Relaxed structures: I41/amd Sn(100) on P63/mmc TaS2(0001)

2 cells of Sn(100) on 4 of TaS2(0001), with [01-1] along [11-20]; the film is strained by +4.3% and −1.4% in the plane and −0.9% along its normal. The learned potential PET-MAD placed the film on the substrate, for up to three pairs of terminations. DFT then relaxed up to 6 Å on each side of the interface, with the rest of the substrate held and the rest of the film rigid, and the same atoms of each slab alone.

The interface (S16Sn16Ta8), relaxed in r2SCAN+rVV10:
40
Lattice="6.6439 0 0 -3.322 5.7538 0 0 0 34.56" pbc="T T F"
S -0.005 1.924 6.946
S 3.317 1.924 6.946
S -1.666 4.801 6.946
S 1.656 4.801 6.946
Ta -0.003 0.008 8.505
Ta 3.319 0.008 8.505
Ta -1.664 2.885 8.505
Ta 1.658 2.885 8.505
S -0.001 1.929 10.051
S 3.321 1.929 10.051
S -1.662 4.806 10.051
S 1.66 4.806 10.051
S 1.662 0.97 12.997
S 4.983 0.97 12.997
S 0 3.848 12.998
S 3.323 3.848 12.999
Ta 0.002 0.01 14.532
Ta 3.325 0.011 14.532
Ta -1.658 2.882 14.531
Ta 1.663 2.885 14.531
S 1.659 0.966 16.091
S 4.98 0.966 16.094
S -0.002 3.843 16.089
S 3.32 3.844 16.089
Sn 1.801 0.701 18.822
Sn 4.811 1.262 18.823
Sn 0.148 3.582 18.814
Sn 3.158 4.123 18.808
Sn 5.149 0.633 21.812
Sn 1.492 1.31 21.817
Sn 3.472 3.603 21.813
Sn -0.189 4.12 21.816
Sn 1.836 0.674 24.765
Sn 4.81 1.271 24.763
Sn 0.175 3.55 24.765
Sn 3.149 4.148 24.763
Sn 5.108 0.769 27.67
Sn 1.548 1.181 27.675
Sn 3.447 3.646 27.67
Sn -0.113 4.058 27.675

The strained slab of I41/amd Sn(100) alone (Sn16), relaxed in r2SCAN+rVV10:
16
Lattice="6.6439 0 0 -3.322 5.7538 0 0 0 22.4" pbc="T T F"
Sn 1.78 0.752 6.824
Sn 4.871 1.171 6.815
Sn 0.119 3.629 6.824
Sn 3.21 4.048 6.815
Sn 5.116 0.724 9.728
Sn 1.522 1.209 9.733
Sn 3.455 3.601 9.728
Sn -0.138 4.086 9.733
Sn 1.836 0.666 12.656
Sn 4.81 1.264 12.654
Sn 0.176 3.543 12.656
Sn 3.149 4.14 12.654
Sn 5.109 0.761 15.562
Sn 1.549 1.174 15.567
Sn 3.448 3.638 15.562
Sn -0.112 4.051 15.567
